Relaxed structures from a DFT study of the CsCl-type RhAl(110) / 7 atomic planes of N-terminated rock-salt TaN(111) / CsCl-type RhAl(110) junction

They can include metastable forms and reference structures, such as a clean host or a free molecule. Learned potentials proposed many of the starting structures, and made any amorphous part.

The stack (Al79N48Rh79Ta36), relaxed in r2SCAN under constraints:
242
Lattice="6.044 0 0 0 16.6176 0 0 0 41" pbc="T T F"
Al 1.511 0 6.5
Al 4.533 0 6.5
Rh 0 2.077 6.5
Rh 3.022 2.077 6.5
Al 1.511 4.154 6.5
Al 4.533 4.154 6.5
Rh 0 6.232 6.5
Rh 3.022 6.232 6.5
Al 1.511 8.309 6.5
Al 4.533 8.309 6.5
Rh 0 10.386 6.5
Rh 3.022 10.386 6.5
Al 1.511 12.463 6.5
Al 4.533 12.463 6.5
Rh 0 14.54 6.5
Rh 3.022 14.54 6.5
Rh 0 0 8.604
Rh 3.022 0 8.604
Al 1.511 2.077 8.604
Al 4.533 2.077 8.604
Rh 0 4.154 8.604
Rh 3.022 4.154 8.604
Al 1.511 6.232 8.604
Al 4.533 6.232 8.604
Rh 0 8.309 8.604
Rh 3.022 8.309 8.604
Al 1.511 10.386 8.604
Al 4.533 10.386 8.604
Rh 0 12.463 8.604
Rh 3.022 12.463 8.604
Al 1.511 14.54 8.604
Al 4.533 14.54 8.604
Al 1.525 0 10.701
Al 4.548 -0.001 10.703
Rh 0.036 2.082 10.691
Rh 3.057 2.082 10.692
Al 1.548 4.153 10.713
Al 4.569 4.153 10.716
Rh 0.023 6.228 10.696
Rh 3.045 6.228 10.696
Al 1.497 8.311 10.71
Al 4.519 8.311 10.709
Rh 2.989 10.389 10.695
Rh 6.01 10.39 10.695
Al 1.474 12.454 10.72
Al 4.496 12.454 10.718
Rh 2.998 14.53 10.695
Rh 6.019 14.531 10.696
Rh 0.042 0 12.779
Rh 3.057 -0.002 12.771
Al 1.608 2.086 12.817
Al 4.634 2.081 12.804
Rh 0.082 4.144 12.8
Rh 3.1 4.145 12.802
Al 1.586 6.22 12.806
Al 4.608 6.221 12.807
Rh 2.987 8.315 12.784
Rh 6.005 8.318 12.783
Al 1.416 10.385 12.823
Al 4.437 10.388 12.828
Rh 2.941 12.441 12.811
Rh 5.961 12.444 12.814
Al 1.429 14.518 12.799
Al 4.451 14.518 12.801
Rh 3.264 2.064 14.832
Rh 0.204 6.216 14.796
Rh 3.213 6.222 14.797
Rh 2.806 14.507 14.789
Rh 5.824 14.506 14.799
Al 4.626 0.01 14.913
Rh 0.223 2.068 14.866
Rh 2.792 10.36 14.871
Rh 5.824 10.361 14.883
Al 1.625 0.029 14.953
Al 4.742 4.184 14.99
Al 1.408 8.309 14.969
Al 4.438 8.309 14.981
Al 1.285 12.48 15.033
Al 1.735 4.163 15.059
Al 4.297 12.473 15.071
N 2.269 15.696 16.629
N 5.273 15.714 16.6
N 0.734 7.365 16.693
N 3.809 7.359 16.683
N 0.723 1.644 16.911
N 3.692 1.676 16.918
N 5.143 4.475 16.88
N 5.319 9.943 16.937
N 2.106 4.374 16.952
N 2.36 9.926 16.953
N 0.912 12.723 16.963
N 3.93 12.658 17.001
Ta 5.258 2.652 17.644
Ta 0.663 5.592 17.72
Ta 0.818 10.913 17.713
Ta 2.389 13.966 17.682
Ta 5.399 13.953 17.679
Ta 3.627 5.595 17.759
Ta 3.826 10.904 17.924
Ta 2.234 2.58 18.02
Ta 2.306 8.045 18.02
Ta 5.301 8.118 18.044
Ta 0.698 16.4 17.956
Ta 3.77 16.443 17.956
N 2.24 0.723 19.117
N 0.787 9.182 19.083
N 5.275 0.903 19.155
N 0.596 3.531 19.179
N 3.771 3.575 19.186
N 5.21 6.092 19.208
N 3.767 9.131 19.236
N 0.86 14.287 19.201
N 3.875 14.281 19.199
N 2.12 6.043 19.253
N 2.293 11.643 19.334
N 5.359 11.635 19.332
Ta 5.359 15.513 20.216
Ta 3.674 7.185 20.331
Ta 2.356 15.537 20.251
Ta 0.854 1.681 20.393
Ta 3.683 1.69 20.367
Ta 0.682 7.255 20.385
Ta 2.17 9.759 20.543
Ta 5.343 9.762 20.519
Ta 2.167 4.276 20.574
Ta 5.215 4.315 20.595
Ta 0.82 12.561 20.645
Ta 3.838 12.594 20.672
N 5.311 2.366 21.645
N 0.837 16.442 21.569
N 3.812 16.435 21.577
N 3.647 5.429 21.689
N 0.705 5.457 21.68
N 3.732 10.586 21.749
N 2.345 13.806 21.712
N 5.374 13.823 21.677
N 2.305 2.336 21.804
N 2.284 7.933 21.824
N 5.111 7.937 21.82
N 0.7 10.707 21.779
Ta 3.822 3.45 22.845
Ta 0.785 3.444 22.851
Ta 2.223 11.667 22.921
Ta 5.197 11.712 22.919
Ta 5.327 0.618 22.968
Ta 0.707 8.895 22.98
Ta 5.225 5.929 23.093
Ta 2.308 0.601 23.19
Ta 2.19 5.956 23.192
Ta 0.823 14.177 23.194
Ta 3.87 14.196 23.191
Ta 3.715 8.719 23.41
N 0.767 1.589 23.912
N 3.858 1.586 23.911
N 2.367 15.409 23.933
N 5.399 15.472 23.888
N 2.175 9.83 24.022
N 5.206 9.866 23.997
N 0.672 7.049 24.1
N 2.292 4.192 24.186
N 5.301 4.194 24.204
N 3.725 6.907 24.21
N 0.707 12.464 24.254
N 3.709 12.464 24.263
Al 5.646 15.771 25.817
Al 2.59 3.416 25.899
Al 5.626 3.377 25.911
Rh 4.334 5.622 25.946
Al 0.122 7.433 25.909
Al 6.003 11.545 25.927
Al 2.623 15.75 25.859
Rh 1.082 1.288 25.975
Rh 4.088 1.278 25.989
Rh 1.563 9.593 26.042
Rh 4.578 9.554 25.995
Al 2.945 11.613 25.951
Rh 1.132 13.709 26.085
Rh 4.178 13.716 26.082
Al 2.738 5.536 27.919
Al 5.835 5.488 27.943
Al 2.685 1.304 28.014
Al 5.699 1.304 28.005
Rh 1.199 3.411 27.993
Rh 4.208 3.458 27.984
Al 2.893 9.544 28.044
Rh 1.201 15.84 28.039
Rh 4.228 15.834 28.042
Rh 1.293 7.527 28.096
Rh 4.339 7.523 28.054
Al 5.901 9.572 28.058
Rh 1.331 11.646 28.11
Rh 4.353 11.641 28.092
Al 2.734 13.749 28.057
Al 5.759 13.744 28.064
Rh 1.226 1.3 30.136
Rh 4.248 1.316 30.119
Al 2.744 3.386 30.115
Al 5.769 3.385 30.114
Rh 1.26 5.435 30.13
Rh 4.28 5.435 30.138
Al 2.808 7.51 30.126
Al 5.805 7.509 30.116
Al 2.746 15.843 30.123
Al 5.766 15.843 30.125
Rh 1.3 9.597 30.188
Rh 4.323 9.589 30.171
Al 2.802 11.666 30.15
Al 5.823 11.668 30.152
Rh 1.254 13.762 30.156
Rh 4.274 13.76 30.155
Al 2.772 1.291 32.237
Al 5.794 1.291 32.237
Rh 1.261 3.368 32.237
Rh 4.283 3.368 32.237
Al 2.772 5.446 32.237
Al 5.794 5.446 32.237
Rh 1.261 7.523 32.237
Rh 4.283 7.523 32.237
Al 2.772 9.6 32.237
Al 5.794 9.6 32.237
Rh 1.261 11.677 32.237
Rh 4.283 11.677 32.237
Al 2.772 13.754 32.237
Al 5.794 13.754 32.237
Rh 1.261 15.832 32.237
Rh 4.283 15.832 32.237
Rh 1.261 1.291 34.34
Rh 4.283 1.291 34.34
Al 2.772 3.368 34.34
Al 5.794 3.368 34.34
Rh 1.261 5.446 34.34
Rh 4.283 5.446 34.34
Al 2.772 7.523 34.34
Al 5.794 7.523 34.34
Rh 1.261 9.6 34.34
Rh 4.283 9.6 34.34
Al 2.772 11.677 34.34
Al 5.794 11.677 34.34
Rh 1.261 13.754 34.34
Rh 4.283 13.754 34.34
Al 2.772 15.832 34.34
Al 5.794 15.832 34.34

The stack (Al79N48Rh79Ta36), relaxed in r2SCAN under constraints:
242
Lattice="6.044 0 0 0 16.6176 0 0 0 41" pbc="T T F"
Al 1.511 0 6.5
Al 4.533 0 6.5
Rh 0 2.077 6.5
Rh 3.022 2.077 6.5
Al 1.511 4.154 6.5
Al 4.533 4.154 6.5
Rh 0 6.232 6.5
Rh 3.022 6.232 6.5
Al 1.511 8.309 6.5
Al 4.533 8.309 6.5
Rh 0 10.386 6.5
Rh 3.022 10.386 6.5
Al 1.511 12.463 6.5
Al 4.533 12.463 6.5
Rh 0 14.54 6.5
Rh 3.022 14.54 6.5
Rh 0 0 8.604
Rh 3.022 0 8.604
Al 1.511 2.077 8.604
Al 4.533 2.077 8.604
Rh 0 4.154 8.604
Rh 3.022 4.154 8.604
Al 1.511 6.232 8.604
Al 4.533 6.232 8.604
Rh 0 8.309 8.604
Rh 3.022 8.309 8.604
Al 1.511 10.386 8.604
Al 4.533 10.386 8.604
Rh 0 12.463 8.604
Rh 3.022 12.463 8.604
Al 1.511 14.54 8.604
Al 4.533 14.54 8.604
Al 4.577 0 10.703
Rh 0.015 2.074 10.7
Rh 3.042 2.074 10.711
Al 1.488 4.151 10.715
Al 4.51 4.151 10.707
Rh 2.981 6.236 10.697
Rh 6.005 6.23 10.701
Al 1.469 8.312 10.718
Al 4.495 8.311 10.721
Rh 3 10.373 10.686
Rh 6.02 10.374 10.687
Al 1.53 12.463 10.716
Al 4.547 12.463 10.729
Rh 3.064 14.548 10.666
Rh 0.043 14.555 10.678
Al 1.557 16.615 10.705
Al 1.595 2.065 12.832
Rh 2.971 4.126 12.819
Rh 5.969 4.133 12.793
Al 1.403 6.24 12.822
Al 4.43 6.241 12.809
Rh 2.93 8.317 12.809
Rh 5.963 8.31 12.808
Al 1.446 10.423 12.817
Al 4.45 10.397 12.829
Rh 0.024 12.465 12.753
Rh 3.074 12.481 12.758
Al 1.637 14.498 12.805
Al 4.659 14.528 12.804
Rh 0.102 16.609 12.779
Rh 3.129 16.612 12.802
Al 4.55 2.036 12.878
Rh 0.193 2.036 14.798
Rh 2.838 6.217 14.849
Rh 5.802 6.211 14.844
Rh 5.882 10.371 14.809
Rh 2.786 10.47 14.831
Rh 0.344 14.514 14.833
Al 1.787 0.059 14.888
Al 4.333 4.025 14.932
Al 1.355 4.224 14.912
Al 4.628 12.474 14.941
Rh 3.294 14.563 14.856
Al 1.323 8.333 15.019
Al 4.302 8.429 14.984
Al 4.882 16.46 14.965
N 0.94 3.203 16.551
N 3.923 3.166 16.606
N 2.483 11.457 16.65
N 5.408 11.541 16.598
N 2.32 0.415 16.7
N 5.235 0.248 16.823
N 0.812 14.106 16.835
N 3.87 14.075 16.842
N 2.423 5.779 16.883
N 5.514 5.765 16.898
N 1.038 8.5 16.949
N 4.074 8.594 16.917
Ta 2.362 15.165 17.462
Ta 0.746 1.441 17.638
Ta 3.966 6.766 17.61
Ta 3.832 1.446 17.716
Ta 2.509 9.743 17.692
Ta 5.574 9.808 17.66
Ta 0.931 12.262 17.831
Ta 2.435 3.945 17.945
Ta 5.48 3.87 17.925
Ta 0.929 6.74 17.861
Ta 3.877 12.265 17.947
Ta 5.383 15.034 17.95
N 3.969 5.009 18.984
N 2.296 1.911 19.133
N 5.456 13.212 19.075
N 2.384 13.379 19.075
N 0.892 16.041 19.051
N 3.722 16.004 19.064
N 5.302 1.879 19.192
N 0.911 4.969 19.167
N 1.012 10.117 19.194
N 4.042 10.161 19.158
N 2.505 7.506 19.251
N 5.479 7.527 19.252
Ta 0.789 3.023 20.214
Ta 2.49 11.367 20.196
Ta 5.555 11.39 20.195
Ta 3.806 3.1 20.262
Ta 0.838 14.181 20.31
Ta 3.995 14.167 20.326
Ta 2.51 5.639 20.419
Ta 5.328 5.651 20.425
Ta 2.295 0.132 20.508
Ta 5.338 0.101 20.485
Ta 0.988 8.433 20.625
Ta 4.019 8.412 20.58
N 0.957 12.3 21.526
N 4.019 12.297 21.522
N 0.762 1.286 21.62
N 3.803 1.284 21.593
N 2.241 3.782 21.647
N 5.409 3.789 21.626
N 2.528 9.659 21.637
N 2.427 14.813 21.621
N 0.883 6.422 21.663
N 3.898 6.581 21.706
N 5.547 9.65 21.669
N 5.472 14.755 21.755
Ta 3.888 4.747 22.835
Ta 0.931 15.883 22.811
Ta 3.943 15.854 22.799
Ta 2.366 7.537 22.866
Ta 5.429 7.499 22.858
Ta 2.467 13.041 22.942
Ta 2.289 1.733 23.099
Ta 5.289 1.739 23.102
Ta 0.872 4.693 23.14
Ta 5.494 13.029 23.129
Ta 1.04 9.988 23.165
Ta 4.039 9.982 23.158
N 2.58 11.279 23.845
N 0.73 2.879 23.943
N 3.763 2.953 23.871
N 5.348 5.642 23.916
N 2.372 5.679 23.922
N 5.599 11.222 23.881
N 0.999 14.018 23.892
N 3.964 14.017 23.901
N 5.425 16.593 24.15
N 0.888 8.23 24.223
N 3.935 8.248 24.2
N 2.415 16.584 24.159
Al 0.352 3.147 25.839
Al 3.388 3.166 25.768
Al 2.939 11.474 25.776
Al 5.965 11.461 25.808
Al 0.238 7.321 25.914
Al 3.282 7.299 25.883
Al 0.046 15.648 25.865
Al 3.068 15.633 25.863
Rh 1.862 1.114 26.037
Rh 4.864 1.116 26.045
Rh 1.874 5.262 25.972
Rh 4.914 5.269 26.004
Rh 1.451 9.434 26.041
Rh 4.459 9.436 26.047
Rh 1.427 13.588 25.967
Rh 4.46 13.585 25.953
Al 0.219 1.11 28.029
Al 3.24 1.11 28.031
Rh 1.735 3.187 28.034
Rh 4.752 3.187 28.037
Al 0.241 5.248 28.033
Al 3.26 5.244 28.02
Al 0.064 9.425 28.036
Al 3.087 9.424 28.04
Rh 1.575 11.5 28.023
Rh 4.595 11.504 28.027
Al 0.05 13.56 28.015
Al 3.071 13.558 28.009
Rh 1.694 7.327 28.059
Rh 4.712 7.329 28.067
Rh 1.618 15.633 28.055
Rh 4.639 15.628 28.052
Rh 1.676 1.101 30.142
Rh 4.698 1.1 30.142
Al 0.179 3.176 30.121
Al 3.202 3.176 30.124
Rh 1.689 5.246 30.148
Rh 4.71 5.246 30.148
Al 0.158 7.328 30.135
Al 3.179 7.328 30.136
Rh 1.63 9.415 30.142
Rh 4.653 9.415 30.143
Al 0.107 11.491 30.118
Al 3.128 11.491 30.12
Rh 1.621 13.555 30.141
Rh 4.643 13.556 30.142
Al 0.129 15.635 30.129
Al 3.152 15.635 30.129
Al 0.143 1.096 32.235
Al 3.165 1.096 32.235
Rh 1.654 3.173 32.235
Rh 4.676 3.173 32.235
Al 0.143 5.25 32.235
Al 3.165 5.25 32.235
Rh 1.654 7.327 32.235
Rh 4.676 7.327 32.235
Al 0.143 9.405 32.235
Al 3.165 9.405 32.235
Rh 1.654 11.482 32.235
Rh 4.676 11.482 32.235
Al 0.143 13.559 32.235
Al 3.165 13.559 32.235
Rh 1.654 15.636 32.235
Rh 4.676 15.636 32.235
Rh 1.654 1.096 34.338
Rh 4.676 1.096 34.338
Al 0.143 3.173 34.338
Al 3.165 3.173 34.338
Rh 1.654 5.25 34.338
Rh 4.676 5.25 34.338
Al 0.143 7.327 34.338
Al 3.165 7.327 34.338
Rh 1.654 9.405 34.338
Rh 4.676 9.405 34.338
Al 0.143 11.482 34.338
Al 3.165 11.482 34.338
Rh 1.654 13.559 34.338
Rh 4.676 13.559 34.338
Al 0.143 15.636 34.338
Al 3.165 15.636 34.338

The stack (Al78N48Rh78Ta36), relaxed in r2SCAN under constraints:
240
Lattice="6.044 0 0 0 16.6176 0 0 0 41" pbc="T T F"
Al 2.828 0.089 6.5
Al 5.85 0.089 6.5
Rh 1.317 2.166 6.5
Rh 4.339 2.166 6.5
Al 2.828 4.244 6.5
Al 5.85 4.244 6.5
Rh 1.317 6.321 6.5
Rh 4.339 6.321 6.5
Al 2.828 8.398 6.5
Al 5.85 8.398 6.5
Rh 1.317 10.475 6.5
Rh 4.339 10.475 6.5
Al 2.828 12.552 6.5
Al 5.85 12.552 6.5
Rh 1.317 14.63 6.5
Rh 4.339 14.63 6.5
Rh 1.317 0.089 8.604
Rh 4.339 0.089 8.604
Al 2.828 2.166 8.604
Al 5.85 2.166 8.604
Rh 1.317 4.244 8.604
Rh 4.339 4.244 8.604
Al 2.828 6.321 8.604
Al 5.85 6.321 8.604
Rh 1.317 8.398 8.604
Rh 4.339 8.398 8.604
Al 2.828 10.475 8.604
Al 5.85 10.475 8.604
Rh 1.317 12.552 8.604
Rh 4.339 12.552 8.604
Al 2.828 14.63 8.604
Al 5.85 14.63 8.604
Rh 4.379 14.628 10.648
Al 2.856 0.083 10.684
Al 5.88 0.081 10.686
Rh 1.306 2.176 10.686
Rh 4.33 2.178 10.685
Al 2.799 4.259 10.719
Al 5.822 4.26 10.722
Rh 1.281 6.347 10.727
Rh 4.303 6.332 10.71
Al 2.803 8.413 10.734
Al 5.821 8.414 10.733
Rh 1.312 10.461 10.703
Rh 4.336 10.46 10.71
Al 2.838 12.536 10.719
Al 5.884 12.537 10.71
Rh 1.357 14.619 10.667
Rh 1.387 0.056 12.744
Rh 4.409 0.061 12.725
Rh 4.367 12.552 12.733
Al 2.788 2.162 12.774
Al 5.808 2.167 12.782
Rh 1.26 4.251 12.806
Rh 4.277 4.256 12.807
Al 5.763 6.337 12.841
Rh 1.37 12.55 12.778
Al 2.936 14.6 12.77
Al 5.971 14.573 12.782
Al 2.733 6.338 12.85
Rh 4.278 8.444 12.867
Rh 1.246 8.483 12.866
Al 2.859 10.511 12.894
Al 5.809 10.558 12.923
Rh 1.205 2.131 14.758
Rh 4.199 2.128 14.752
Rh 1.616 14.571 14.831
Rh 4.647 14.608 14.781
Al 6.015 0.02 14.867
Rh 1.129 6.313 14.871
Rh 4.163 6.33 14.878
Rh 1.328 10.651 14.89
Al 3.182 12.454 14.909
Al 3.04 16.564 14.893
Al 2.674 4.189 15.041
Al 5.695 4.168 14.996
Al 2.65 8.424 14.966
Al 5.679 8.442 14.975
N 0.717 0.862 16.547
N 3.783 0.86 16.555
N 0.846 11.892 16.618
N 2.374 9.186 16.71
N 5.435 9.183 16.725
N 3.803 12.014 16.674
N 5.276 14.842 16.784
N 2.268 14.88 16.823
N 5.425 3.821 16.923
N 2.416 3.887 16.976
N 0.942 6.59 16.965
N 3.908 6.582 16.96
Ta 0.773 13.734 17.389
Ta 0.888 2.588 17.638
Ta 3.874 2.566 17.625
Ta 5.307 11.025 17.579
Ta 5.454 5.607 17.717
Ta 2.345 10.946 17.833
Ta 5.296 0.046 17.881
Ta 2.225 0.111 17.876
Ta 2.436 5.638 17.915
Ta 3.825 13.887 17.85
Ta 3.893 8.45 18.035
Ta 0.905 8.424 18.065
N 5.435 12.881 18.949
N 2.208 12.919 18.989
N 0.765 15.583 19.046
N 3.744 15.734 19.023
N 5.382 2.215 19.118
N 5.409 7.343 19.099
N 3.955 10.413 19.142
N 2.373 2.219 19.155
N 2.428 7.365 19.248
N 0.749 10.365 19.15
N 0.849 4.865 19.318
N 3.922 4.873 19.33
Ta 0.827 0.966 20.135
Ta 3.861 0.946 20.161
Ta 5.211 14.732 20.206
Ta 2.399 9.34 20.31
Ta 2.358 14.724 20.255
Ta 5.365 9.264 20.353
Ta 3.857 12.207 20.42
Ta 0.821 6.746 20.519
Ta 0.779 12.131 20.464
Ta 2.352 3.887 20.639
Ta 5.361 3.907 20.612
Ta 4.012 6.739 20.567
N 5.301 16.598 21.443
N 0.751 14.105 21.526
N 2.33 16.606 21.456
N 0.806 2.634 21.618
N 2.429 11.106 21.623
N 5.267 11.058 21.631
N 3.841 2.638 21.656
N 2.414 5.888 21.727
N 3.814 14.128 21.675
N 5.479 5.737 21.751
N 0.97 8.552 21.785
N 3.788 8.59 21.825
Ta 2.274 13.047 22.709
Ta 5.33 13.02 22.738
Ta 0.954 4.742 22.897
Ta 3.926 4.807 22.893
Ta 5.398 7.584 22.923
Ta 0.833 10.525 22.94
Ta 0.743 15.833 22.858
Ta 2.291 2.265 23.135
Ta 5.349 2.287 23.148
Ta 3.768 15.864 23.056
Ta 3.916 10.446 23.195
Ta 2.405 7.737 23.384
N 0.763 0.966 23.798
N 2.237 14.88 23.808
N 5.315 14.889 23.813
N 3.797 1.032 23.851
N 0.911 6.59 23.95
N 3.946 6.629 23.989
N 3.787 12.288 24.048
N 5.419 9.457 24.1
N 0.805 12.285 24.063
N 2.462 3.991 24.226
N 5.44 3.993 24.219
N 2.333 9.579 24.156
Al 0.505 0.664 25.733
Al 3.528 0.685 25.777
Al 0.529 13.046 25.808
Al 3.544 13.028 25.798
Al 3.208 4.833 25.907
Al 0.139 4.907 25.881
Rh 1.563 6.899 25.943
Al 6.041 9.016 25.865
Rh 1.851 10.819 25.884
Rh 5.059 15.141 25.896
Rh 2.05 15.158 25.903
Rh 1.974 2.722 26.015
Rh 5.024 2.725 26.022
Rh 4.576 6.863 25.993
Al 3.413 10.912 27.851
Al 0.32 10.959 27.88
Rh 1.933 12.988 27.908
Rh 4.945 13.026 27.907
Al 0.446 15.132 27.923
Al 3.459 15.134 27.933
Rh 1.919 0.602 27.968
Rh 4.946 0.597 27.966
Al 0.391 2.691 28
Al 3.415 2.685 27.992
Rh 1.791 4.797 28.03
Rh 4.814 4.792 28.049
Al 0.242 6.871 28.004
Al 3.251 6.898 27.991
Rh 1.809 8.92 27.996
Rh 4.855 8.918 28.041
Al 0.376 13.058 30.04
Al 3.402 13.057 30.041
Rh 1.897 15.123 30.047
Al 0.38 0.593 30.055
Al 3.4 0.593 30.052
Rh 1.872 2.677 30.088
Rh 4.892 2.675 30.089
Al 0.323 4.77 30.09
Al 3.342 4.772 30.088
Rh 4.844 6.843 30.125
Rh 1.822 6.852 30.107
Al 0.341 8.935 30.054
Al 3.338 8.934 30.064
Rh 1.867 11.009 30.071
Rh 4.887 11.011 30.064
Rh 4.919 15.138 30.064
Rh 1.862 0.609 32.17
Rh 4.884 0.609 32.17
Al 0.351 2.686 32.17
Al 3.373 2.686 32.17
Rh 1.862 4.763 32.17
Rh 4.884 4.763 32.17
Al 0.351 6.841 32.17
Al 3.373 6.841 32.17
Rh 1.862 8.918 32.17
Rh 4.884 8.918 32.17
Al 0.351 10.995 32.17
Al 3.373 10.995 32.17
Rh 1.862 13.072 32.17
Rh 4.884 13.072 32.17
Al 0.351 15.149 32.17
Al 3.373 15.149 32.17
Al 0.351 0.609 34.274
Al 3.373 0.609 34.274
Rh 1.862 2.686 34.274
Rh 4.884 2.686 34.274
Al 0.351 4.763 34.274
Al 3.373 4.763 34.274
Rh 1.862 6.841 34.274
Rh 4.884 6.841 34.274
Al 0.351 8.918 34.274
Al 3.373 8.918 34.274
Rh 1.862 10.995 34.274
Rh 4.884 10.995 34.274
Al 0.351 13.072 34.274
Al 3.373 13.072 34.274
Rh 1.862 15.149 34.274
Rh 4.884 15.149 34.274

One of the parted halves (Al40N48Rh40Ta36), relaxed in r2SCAN with the first 32 atoms held:
164
Lattice="6.044 0 0 0 16.6176 0 0 0 41" pbc="T T F"
Al 1.511 0 6.5
Al 4.533 0 6.5
Rh 0 2.077 6.5
Rh 3.022 2.077 6.5
Al 1.511 4.154 6.5
Al 4.533 4.154 6.5
Rh 0 6.232 6.5
Rh 3.022 6.232 6.5
Al 1.511 8.309 6.5
Al 4.533 8.309 6.5
Rh 0 10.386 6.5
Rh 3.022 10.386 6.5
Al 1.511 12.463 6.5
Al 4.533 12.463 6.5
Rh 0 14.54 6.5
Rh 3.022 14.54 6.5
Rh 0 0 8.604
Rh 3.022 0 8.604
Al 1.511 2.077 8.604
Al 4.533 2.077 8.604
Rh 0 4.154 8.604
Rh 3.022 4.154 8.604
Al 1.511 6.232 8.604
Al 4.533 6.232 8.604
Rh 0 8.309 8.604
Rh 3.022 8.309 8.604
Al 1.511 10.386 8.604
Al 4.533 10.386 8.604
Rh 0 12.463 8.604
Rh 3.022 12.463 8.604
Al 1.511 14.54 8.604
Al 4.533 14.54 8.604
Rh 2.998 2.07 10.696
Rh 6.021 2.071 10.695
Al 1.526 4.158 10.705
Al 4.548 4.157 10.706
Rh 0.035 6.238 10.694
Rh 3.056 6.238 10.694
Al 1.548 8.304 10.716
Al 4.569 8.304 10.718
Rh 0.024 10.378 10.698
Rh 3.045 10.378 10.697
Al 1.497 12.462 10.711
Al 4.52 12.462 10.709
Rh 2.989 14.542 10.693
Rh 6.01 14.542 10.692
Al 1.475 16.61 10.715
Al 4.496 16.61 10.711
Al 1.433 2.062 12.798
Al 4.457 2.062 12.796
Rh 0.042 4.165 12.78
Rh 3.061 4.164 12.779
Al 1.606 6.238 12.822
Al 4.627 6.235 12.817
Rh 0.081 8.294 12.812
Rh 3.102 8.293 12.811
Al 1.588 10.372 12.806
Al 4.609 10.373 12.806
Rh 2.99 12.461 12.784
Rh 6.004 12.465 12.787
Al 1.416 14.534 12.811
Al 4.437 14.539 12.823
Rh 2.943 16.598 12.804
Rh 5.96 16.596 12.801
Rh 2.829 2.064 14.779
Rh 5.836 2.053 14.783
Rh 0.205 10.367 14.8
Rh 3.224 10.368 14.799
Rh 0.214 6.212 14.877
Rh 3.244 6.216 14.868
Rh 2.79 14.511 14.852
Rh 5.832 14.512 14.878
Al 1.307 0.021 14.976
Al 4.311 0.003 15.048
Al 1.612 4.158 14.962
Al 4.635 4.156 14.951
Al 1.735 8.332 15.05
Al 4.751 8.338 15.019
Al 1.416 12.461 14.963
Al 4.424 12.48 15.01
N 2.232 3.222 16.676
N 5.264 3.212 16.664
N 3.802 11.526 16.709
N 0.772 11.55 16.691
N 3.93 0.208 16.94
N 0.918 0.298 16.878
N 0.684 5.803 16.923
N 3.669 5.788 16.933
N 5.139 8.603 16.945
N 5.328 14.088 16.925
N 2.102 8.55 16.972
N 2.418 14.092 16.952
Ta 0.839 15.075 17.585
Ta 2.406 1.461 17.667
Ta 5.395 1.455 17.665
Ta 5.197 6.784 17.694
Ta 0.647 9.806 17.703
Ta 3.647 9.794 17.73
Ta 2.184 6.756 17.858
Ta 3.724 3.942 18.038
Ta 0.692 3.964 18.049
Ta 3.868 15.064 18.024
Ta 2.307 12.273 18.061
Ta 5.349 12.278 18.081
N 0.853 1.885 19.137
N 5.216 5.052 19.145
N 5.472 15.993 19.111
N 3.883 1.86 19.167
N 2.232 5.043 19.238
N 3.709 7.609 19.218
N 2.154 10.158 19.209
N 5.204 10.182 19.202
N 0.785 13.421 19.202
N 2.308 15.978 19.163
N 0.658 7.553 19.256
N 3.818 13.303 19.308
Ta 2.33 3.045 20.225
Ta 5.347 3.055 20.237
Ta 0.719 11.393 20.282
Ta 3.702 11.354 20.266
Ta 0.826 0.072 20.504
Ta 3.892 0.062 20.536
Ta 0.644 5.799 20.494
Ta 3.824 5.874 20.523
Ta 2.25 14.244 20.506
Ta 5.31 14.3 20.545
Ta 5.201 8.378 20.614
Ta 2.193 8.392 20.653
N 2.327 1.281 21.597
N 5.366 1.279 21.631
N 0.766 3.874 21.641
N 3.825 3.878 21.639
N 0.677 9.674 21.644
N 3.726 9.591 21.697
N 2.224 12.283 21.666
N 5.276 12.296 21.652
N 2.211 6.443 21.796
N 5.317 6.467 21.902
N 0.84 14.921 21.904
N 3.695 14.888 21.904
Ta 3.763 7.504 22.931
Ta 3.794 1.835 23.07
Ta 0.772 1.868 23.114
Ta 2.275 4.716 23.123
Ta 2.247 10.079 23.143
Ta 3.79 12.938 23.13
Ta 5.302 15.685 23.056
Ta 5.257 4.675 23.225
Ta 0.743 7.359 23.151
Ta 5.233 10.094 23.153
Ta 0.744 12.898 23.195
Ta 2.28 15.63 23.314
N 2.298 2.894 23.908
N 0.785 0.177 24.001
N 3.784 0.169 24.002
N 5.31 2.874 23.962
N 3.765 5.615 24.006
N 5.311 8.429 24.047
N 0.716 11.182 23.997
N 3.736 11.215 23.973
N 5.288 13.937 24.018
N 0.756 5.56 24.07
N 2.197 8.421 24.056
N 2.259 13.883 24.112
